Relaxed structures: amorphous Hf33La28Nb22Sr17 oxide

A learned potential made each cell by melting and quenching, and DFT then relaxed it at 0 K.

A cell of the glass, with its volume free (Hf12La10Nb8O65Sr6), relaxed in r2SCAN+rVV10:
101
Lattice="11.4803 0 0 0 11.4803 0 0 0 11.4803" pbc="T T T"
Hf 1.863 9.952 -0.001
O 4.218 1.771 0.069
O 6.555 9.226 0.183
Hf 10.171 1.236 0.267
Hf 2.223 1.547 0.327
O 0.359 2.349 0.258
O 11.265 10.9 0.275
O 1.669 5.04 0.403
O 2.773 7.862 0.499
O 7.365 4.662 0.571
Hf 4.707 8.551 0.764
O 9.251 9.126 0.922
Hf 7.688 10.754 0.923
Nb 9.115 4.396 1.228
Nb 3.407 4.543 1.329
O 10.069 5.976 1.322
O 5.78 6.799 1.333
O 0.861 9.067 1.627
O 2.343 11.459 1.566
O 9.737 2.7 1.725
O 9.441 0.057 1.859
O 6.205 0.233 1.858
O 2.573 2.936 1.992
La 0.808 6.714 1.993
Nb 10.631 9.854 2.039
O 5.057 3.956 2.164
La 8.139 7.504 2.153
O 4.711 9.319 2.605
O 2.994 5.73 2.684
La 4.644 1.776 2.836
O 7.625 9.741 2.894
O 8.404 4.607 3.102
O 10.37 8.133 3.193
La 2.509 9.959 3.485
O 11.384 10.614 3.601
Sr 8.788 1.759 3.692
Sr 5.325 5.878 3.754
Hf 6.039 10.609 3.787
O 0.089 5.59 4.017
O 4.103 11.459 4.314
O 6.622 0.988 4.406
O 7.545 6.973 4.373
O 1.52 7.912 4.361
Sr 1.949 4.033 4.51
O 3.89 2.562 4.925
Hf 8.344 5.078 5.062
Hf 11.143 7.196 5.08
O 10.213 0.807 5.322
O 3.815 8.722 5.314
O 1.683 11.269 5.352
O 3.507 5.798 5.471
O 6.31 9.784 5.621
Nb 11.313 10.871 5.641
O 8.95 3.277 5.712
O 6.531 4.709 5.753
O 10.532 9.137 5.84
Nb 2.65 7.345 5.947
Hf 3.176 1.031 5.986
O 9.538 6.369 6.152
La 8.193 8.532 6.193
Sr 6.604 2.334 6.508
O 1.551 2.427 6.496
O 0.923 6.995 6.692
Hf 4.962 9.252 7.035
O 3.938 11.004 7.135
La 10.392 2.107 7.327
O 11.45 11.292 7.476
Sr 5.214 5.697 7.565
O 6.442 7.822 7.607
O 3.529 7.781 7.667
O 8.479 11.368 7.68
O 3.767 2.103 7.784
O 2.883 4.956 8.107
Nb 2.268 3.251 8.197
O 8.387 2.543 8.463
O 0.294 3.577 8.554
O 8.915 8.441 8.577
O 5.743 9.969 8.797
Sr 9.447 5.991 8.991
Nb 8.085 0.821 9.206
O 6.22 1.329 9.243
La 10.573 10.046 9.284
La 4.201 0.137 9.429
O 6.375 4.79 9.52
Hf 7.141 8.762 9.615
O 10.089 0.944 9.72
La 2.286 6.962 9.746
O 0.217 5.998 9.864
O 1.084 8.944 9.927
O 2.252 3.015 10.085
O 5.173 7.463 10.205
O 1.977 0.203 10.338
O 8.211 10.459 10.254
Hf 0.377 4.109 10.539
O 7.786 6.987 10.608
O 9.864 4.015 10.891
Nb 6.16 6.036 10.946
La 6.14 2.833 11.041
O 3.867 10.001 11.111
O 4.426 4.91 11.222
O 8.044 1.251 11.384

A cell of the glass, with its volume free (Hf12La10Nb8O65Sr6), relaxed in r2SCAN+rVV10:
101
Lattice="11.2208 0 0 0 11.2208 0 0 0 11.2208" pbc="T T T"
La 9.196 2.577 0.25
O 8.96 6.268 0.169
La 4.897 1.136 0.273
Sr 6.966 9.009 0.382
O 1.592 5.111 0.841
O 8.73 10.893 0.802
O 6.898 3.034 1.011
O 2.262 7.769 1.155
O 2.761 1.207 1.279
Nb 3.769 9.277 1.438
Hf 3.294 6.099 1.5
O 4.85 7.696 1.642
Sr 0.797 11.13 1.637
O 5.272 10.381 1.656
O 7.009 5.55 1.883
O 4.45 3.006 1.951
O 9.853 4.262 2.02
Nb 8.968 6.419 2.057
O 8.503 8.216 2.055
O 1.127 2.991 2.246
O 10.887 6.649 2.239
Nb 6.009 3.93 2.457
Nb 0.482 4.716 2.612
Hf 8.75 10.533 2.789
O 10.033 1.015 2.94
O 4.685 5.354 2.92
O 2.71 9.839 2.881
Hf 2.939 2.116 3.137
O 2.112 5.796 3.239
O 10.535 9.818 3.389
Sr 1.2 8.089 3.673
O 7.576 0.68 3.755
La 6.141 7.176 3.909
O 8.441 6.053 3.959
O 1.616 0.914 4.07
O 4.379 1.037 4.101
Sr 9.135 3.044 4.131
O 6.618 3.21 4.083
O 7.64 9.247 4.092
O 11.187 4.587 4.426
O 2.979 3.643 4.48
O 3.769 7.401 4.511
Hf 11.035 0.27 4.586
Nb 3.54 5.51 4.861
Hf 6.136 1.246 4.994
O 5.319 5.37 5.465
La 3.198 10.625 5.543
O 0.902 10.147 5.627
O 5.914 10.556 5.647
O 10.542 1.813 5.728
La 9.833 6.116 5.875
Nb 7.548 9.533 5.929
O 0.491 7.591 6.018
O 9.405 10.66 6.006
O 6.773 7.865 6.253
Sr 1.218 3.372 6.389
O 2.428 5.586 6.359
O 5.037 2.367 6.523
O 9.001 4.01 6.66
O 7.555 1.42 6.781
O 9.158 8.294 6.79
La 6.676 4.031 7
Hf 10.913 9.264 6.968
O 2.446 1.184 7.051
Hf 9.548 1.169 7.384
O 2.641 9.128 7.463
Hf 1.85 7.178 7.614
O 0.005 5.372 7.724
O 4.663 0.023 7.901
O 7.178 9.807 7.933
Nb 3.874 1.882 8.065
O 3.898 6.973 8.078
O 10.704 2.595 8.236
O 10.703 10.884 8.313
O 8.64 6.013 8.408
O 2.961 3.614 8.492
Hf 8.035 7.9 8.531
Hf 6.657 0.534 8.62
Nb 9.93 4.315 8.633
O 0.363 8.267 8.594
O 5.647 4.964 8.701
La 4.748 9 8.723
O 5.614 2.135 9.215
Hf 3.751 5.335 9.179
O 8.593 0.837 9.292
Sr 1.786 10.65 9.274
O 8.279 3.645 9.549
O 1.916 6.253 9.473
O 6.451 7.576 9.694
O 3.1 1.396 9.831
O 9.004 8.863 9.919
O 6.13 10.774 10.226
O 10.769 4.192 10.345
Hf 9.878 10.643 10.316
La 6.908 5.288 10.572
O 3.507 9.727 10.823
O 11.043 1.193 10.95
La 1.565 2.921 10.904
La 0.287 7.204 10.861
O 0.223 9.649 11.034
O 4.303 5.302 11.111

A cell of the glass, with its volume free (Hf12La10Nb8O65Sr6), relaxed in r2SCAN+rVV10:
101
Lattice="11.3628 0 0 0 11.3628 0 0 0 11.3628" pbc="T T T"
La 6.118 5.584 0.031
La 3.293 8.097 0.056
Sr 4.673 1.076 0.428
La 10.884 7.734 0.428
O 8.107 7.13 0.676
O 7.177 2.104 0.93
Nb 2.755 4.638 0.863
O 6.306 10.63 0.88
O 1.406 5.923 0.963
O 4.13 5.862 1.342
O 2.257 1.286 1.384
Hf 7.967 0.176 1.532
O 9.413 10.112 1.627
La 0.029 0.146 1.654
O 9.517 4.721 1.783
O 0.823 9.321 1.774
O 9.518 1.582 1.978
O 6.917 4.819 2.013
Hf 8.344 3.214 2.344
O 3.517 8.684 2.298
O 2.761 3.74 2.513
Hf 8.455 6.368 2.471
O 10.247 7.196 2.74
Sr 5.751 9.148 2.668
Sr 0.206 4.965 2.996
Nb 2.56 1.65 3.11
O 4.466 1.752 3.199
Hf 1.993 9.145 3.388
La 5.084 4.356 3.531
O 7.474 11.224 3.464
O 7.627 7.966 3.557
O 2.029 11.277 3.709
O 7.006 2.734 3.785
O 1.001 2.484 3.948
O 5.246 6.808 4.043
O 10.758 0.184 4.137
O 9.67 3.403 4.114
O 1.83 7.146 4.075
La 9.409 9.389 4.1
O 4.883 10.664 4.294
O 7.764 5.552 4.361
Hf 6.044 0.949 4.452
Nb 10.498 1.872 4.844
O 0.33 9.039 4.787
O 3.623 5.021 5.192
Hf 3.488 6.982 5.237
Nb 6.82 7.071 5.247
O 0.156 5.443 5.334
O 2.913 9.223 5.378
O 8.794 1.494 5.692
O 5.394 2.501 5.717
Nb 0.325 7.218 5.68
O 9.794 7.512 5.72
La 7.776 3.795 5.975
Sr 1.796 3.873 6.157
O 5.07 7.952 6.228
O 7.602 8.544 6.212
Hf 4.626 9.997 6.185
La 1.005 10.825 6.253
O 6.371 11.254 6.253
O 0.153 1.88 6.433
O 6.628 5.773 6.578
O 9.841 10.317 6.578
O 2.1 6.844 6.796
O 3.68 0.285 6.909
Hf 8.158 0.221 7.158
O 9.457 4.685 7.405
Hf 9.263 8.498 7.523
Hf 4.881 2.051 7.604
O 11.331 7.866 7.576
O 7.045 1.852 7.921
O 2.843 2.526 8.07
Sr 5.362 6.82 8.34
O 4.088 9.409 8.263
O 5.022 3.922 8.355
O 1.327 4.623 8.428
O 9.638 1.04 8.489
O 8.14 10.084 8.503
O 1.479 11.184 8.51
O 8.382 7.103 8.715
Hf 1.234 6.662 8.792
Nb 3.315 10.937 9.001
La 0.401 2.445 9.109
Nb 9.255 5.334 9.083
O 4.724 0.893 9.347
Hf 3.249 4.101 9.313
O 3.2 6.133 9.515
O 7.544 4.718 9.736
Nb 9.908 10.973 9.749
O 10.816 6.191 9.797
O 10.089 9.126 9.809
O 9.881 3.572 9.875
La 7.906 2.415 9.996
O 1.351 8.006 10.246
Sr 7.394 9.007 10.622
O 11.232 0.525 10.679
O 5.456 7.657 10.653
O 8.481 0.101 10.811
O 1.878 3.522 10.825
O 3.277 10.504 10.792
O 4.333 3.831 11.099

A cell of the glass, with its volume free (Hf12La10Nb8O65Sr6), relaxed in r2SCAN+rVV10:
101
Lattice="11.3125 0 0 0 11.3125 0 0 0 11.3125" pbc="T T T"
O 2.401 1.084 0.334
O 7.813 1.454 0.365
La 7.103 10.627 0.383
Hf 1.878 3.887 0.502
O 8.464 4.047 0.512
Hf 4.21 1.871 0.585
La 2.43 10.11 0.55
O 10.179 6.025 0.76
Sr 7.628 6.428 0.8
O 5.898 3.057 1.079
Sr 3.451 6.71 1.138
Nb 10.273 4.102 1.24
O 0.236 9.267 1.359
O 5.023 0.17 1.542
O 0.497 2.824 1.602
O 4.192 8.905 1.643
O 3.301 3.205 1.79
O 1.437 5.292 1.78
Nb 7.684 2.553 1.93
Sr 11.021 0.54 2.006
O 8.931 10.416 1.978
O 5.588 6.146 2.165
O 9.525 2.481 2.283
La 0.017 7.127 2.625
O 6.609 9.01 2.724
Nb 4.684 10.132 2.945
O 10.304 4.873 3.088
O 2.92 10.681 3.086
O 7.065 1.335 3.179
Sr 5.079 3.897 3.235
O 7.585 4.243 3.221
O 8.262 7.111 3.175
O 2.211 7.493 3.188
Nb 8.507 9.306 3.381
Sr 1.142 3.536 3.781
Hf 6.101 7.091 3.75
O 10.167 8.755 4.085
O 0.47 0.98 4.338
Hf 8.774 5.389 4.414
O 4.696 8.467 4.379
O 3.13 2.564 4.673
O 5.202 11.087 4.673
O 4.701 5.915 4.798
O 7.866 10.325 4.755
Hf 3.01 7.219 4.895
La 2.829 0.457 5.226
Hf 6.868 1.127 5.212
O 2.057 5.436 5.324
O 5.927 2.777 5.366
O 10.487 6.103 5.437
O 7.297 6.752 5.513
Nb 10.98 1.155 6.034
O 8.741 1.59 5.99
O 10.997 3.207 5.964
O 2.282 8.69 6.037
La 4.089 3.863 6.24
O 8.294 4.477 6.191
La 6.143 9.269 6.306
La 10.279 8.318 6.501
O 10.221 10.775 6.463
Hf 0.566 5.102 6.691
O 1.268 0.88 6.929
O 6.597 0.141 7.052
O 4.034 1.387 7.338
O 8.245 9.381 7.296
Hf 9.216 3.216 7.548
Hf 7.29 5.747 7.487
O 0.644 6.85 7.703
Hf 8.591 0.146 7.781
O 2.319 4.311 7.84
O 10.261 1.487 8.068
O 5.515 4.713 8.112
O 6.47 7.568 8.147
O 4.714 9.646 8.144
O 10.764 4.373 8.224
O 8.943 6.874 8.213
O 3.747 6.918 8.316
La 2.164 8.689 8.331
O 7.848 1.973 8.485
Nb 4.455 0.181 8.627
O 8.162 4.526 8.836
O 10.385 9.034 8.918
Hf 3.577 5.001 9.231
Hf 8.233 8.557 9.151
O 2.764 11.062 9.245
Sr 0.988 1.613 9.32
Nb 5.064 7.716 9.59
O 8.148 10.604 9.585
La 10.95 6.061 9.779
La 6.786 3.139 10.029
O 5.275 0.931 10.181
O 3.643 3.296 10.407
O 1.032 8.347 10.449
O 3.708 8.644 10.423
O 2.173 5.556 10.516
O 5.076 6.085 10.507
O 6.603 8.471 10.533
O 11.298 3.921 10.838
Nb 10.774 9.37 10.837
O 11.2 11.166 10.799
O 9.109 8.394 11.101

A cell of the glass, with its volume free (Hf11La10Nb8O63Sr6), relaxed in r2SCAN+rVV10:
98
Lattice="11.4133 0 0 0 11.4133 0 0 0 11.4133" pbc="T T T"
Sr 6.169 8.683 0.216
O 11.024 0.808 0.316
O 5.347 4.841 0.538
Sr 9.937 7.341 0.842
Hf 9.696 10.77 0.821
O 2.48 4.848 0.96
Hf 4.007 3.489 1.141
O 3.362 1.545 1.193
O 1.409 8.38 1.214
Hf 7.144 4.415 1.382
Nb 0.663 4.784 1.413
O 8.365 9.227 1.404
La 6.743 0.74 1.726
O 8.434 2.885 1.707
O 7.972 6.181 1.775
La 1.287 0.94 1.932
O 5.154 10.375 1.852
O 5.767 2.801 2.037
O 0.12 3.118 1.975
O 11.303 6.106 2.443
O 10.818 9.595 2.368
O 5.487 7.481 2.606
O 8.914 0.083 2.664
Nb 1.251 8.89 3.064
O 3.698 3.735 3.197
Hf 4.94 9.293 3.407
Hf 7.117 6.833 3.492
O 3.094 8.363 3.502
Hf 8.928 9.53 3.453
O 1.79 10.64 3.48
O 6.679 4.753 3.608
Sr 9.11 2.283 4.045
O 9.01 7.512 3.979
O 6.976 9.146 4.037
Sr 3.752 6.054 4.114
O 1.207 1.763 4.218
Hf 5.32 3.099 4.154
O 6.744 1.543 4.304
O 1.525 5.013 4.369
O 0.573 8.068 4.576
La 10.715 6.124 4.956
O 9.906 10.213 5.038
O 4.766 10.54 4.974
Nb 1.167 3.375 5.152
O 6.146 6.791 5.344
O 4.313 1.725 5.406
La 2.502 0.196 5.599
O 10.798 3.698 5.552
O 4.994 4.302 5.782
Hf 6.006 0.488 5.901
O 8.199 3.844 6.165
O 9.595 1.436 6.352
Hf 6.719 5.131 6.489
O 7.715 10.895 6.562
O 1.985 2.951 6.734
Nb 9.851 11.019 6.724
La 6.846 8.604 6.768
O 2.857 9.69 6.816
O 0.368 6.203 6.943
O 0.328 11.055 6.949
Sr 0.83 8.508 7.055
O 7.785 6.611 7.429
O 9.764 8.877 7.411
O 6.045 1.673 7.491
Nb 9.434 3.037 7.611
O 5.363 10.511 7.607
La 4.144 3.037 7.859
O 4.745 7.897 8.12
Nb 3.935 9.512 8.338
O 6.196 4.738 8.389
O 9.593 4.749 8.38
O 11.081 2.603 8.577
La 0.702 4.823 8.657
O 2.934 4.916 8.653
O 9.571 11.064 8.704
O 3.099 0.838 8.901
O 8.397 2.366 8.951
La 7.142 0.359 9.104
Nb 9.325 8.996 9.245
Sr 0.581 0.296 9.349
O 2.017 8.905 9.254
O 7.52 9.336 9.325
Hf 7.907 5.733 9.35
O 9.379 7.192 9.827
La 4.496 5.967 10.001
O 6.618 6.838 10.245
O 4.242 10.137 10.205
O 3.875 2.811 10.503
Nb 3.763 0.845 10.702
O 10.426 9.529 10.735
O 5.628 0.773 10.925
O 8.057 4.445 10.947
La 9.632 2.723 11.128
Hf 2.571 9.1 11.128
O 11.217 4.895 11.183
O 8.327 0.481 11.325
O 3.918 7.736 11.31
O 2.172 11.138 11.333

A cell of the glass, with its volume free (Hf12La10Nb8O65Sr6), relaxed in r2SCAN+rVV10:
101
Lattice="11.4125 0 0 0 11.4125 0 0 0 11.4125" pbc="T T T"
O 10.563 6.382 0.312
O 9.654 10.157 0.441
O 1.34 8.134 0.672
O 2.324 5.514 0.751
Nb 7.621 2.846 1.045
Hf 10.693 8.413 0.963
Sr 6.888 6.564 1.215
O 5.802 11.003 1.172
O 0.806 0.912 1.262
La 4.032 1.361 1.41
Hf 7.862 10.637 1.43
O 10.698 3.06 1.614
O 6.011 2.463 1.763
O 8.351 1.137 1.933
O 3.529 7.712 1.952
O 8.116 4.264 2.23
O 9.435 7.583 2.218
O 6.967 8.841 2.221
O 3.004 10.585 2.197
Sr 10.344 5.304 2.483
O 0.247 9.436 2.454
Nb 0.633 2.219 2.563
O 2.406 2.764 2.554
O 5.368 5.347 2.573
Nb 1.762 8.331 2.697
La 3.17 5.091 2.948
La 4.869 9.544 2.984
O 1.013 6.713 3.181
O 8.714 10.307 3.276
Hf 6.654 4.55 3.811
O 7.543 6.409 3.772
Hf 8.357 8.222 3.786
O 4.721 0.693 3.851
O 0.38 3.871 4.08
O 0.249 1.24 4.186
O 2.471 8.972 4.315
La 9.022 0.796 4.426
O 7.37 2.592 4.47
O 4.931 3.427 4.471
La 2.52 11.284 4.752
Nb 5.723 1.712 5.076
O 9.919 7.938 5.122
O 3.11 5.753 5.208
O 7.559 9.082 5.523
O 4.63 10.027 5.518
Sr 0.307 6.282 5.563
O 2.517 2.265 5.651
Nb 0.807 2.854 5.652
O 6.455 5.02 5.83
O 6.978 0.375 5.902
O 9.506 4.944 6.18
Sr 3.443 7.932 6.225
O 9.996 10.939 6.15
La 4.084 4.276 6.622
Hf 9.374 9.148 6.583
O 4.943 1.932 6.771
O 1.011 4.267 6.825
Hf 6.141 9.911 6.788
O 11.096 1.896 6.92
O 1.817 11.197 6.938
Nb 7.884 4.888 7.058
O 1.331 7.743 7.057
O 5.475 8.126 7.409
Hf 0.009 11.38 7.777
O 8.293 3.263 7.854
O 10.797 9.386 8.071
O 7.985 9.499 8.101
O 8.187 6.344 8.214
La 10.627 3.867 8.358
O 5.837 4.765 8.446
La 3.404 1.083 8.592
Sr 7.458 1.168 8.64
O 10.841 6.28 8.646
O 5.438 10.825 8.561
O 3.331 3.567 8.865
Hf 0.89 7.822 8.9
O 9.744 0.171 9.191
La 6.144 7.083 9.207
O 0.992 0.527 9.448
O 5.541 2.078 9.733
O 1.917 6.225 9.691
O 2.454 8.721 9.798
Hf 9.139 9.737 9.784
Nb 5.22 3.857 10.094
Nb 9.608 6.411 10.105
O 0.571 3.365 10.232
O 9.255 4.656 10.175
O 10.722 8.461 10.276
Hf 2.238 4.399 10.487
O 4.45 5.849 10.488
O 8.187 7.7 10.555
Hf 5.393 10.377 10.598
O 3.766 0.121 10.73
O 7.433 10.525 10.663
O 8.374 2.108 10.885
La 10.633 1.546 11.025
O 4.955 8.494 10.96
Hf 3.103 7.267 11.213
O 6.659 4.258 11.263
O 3.771 3.312 11.382
Sr 1.733 10.473 11.376
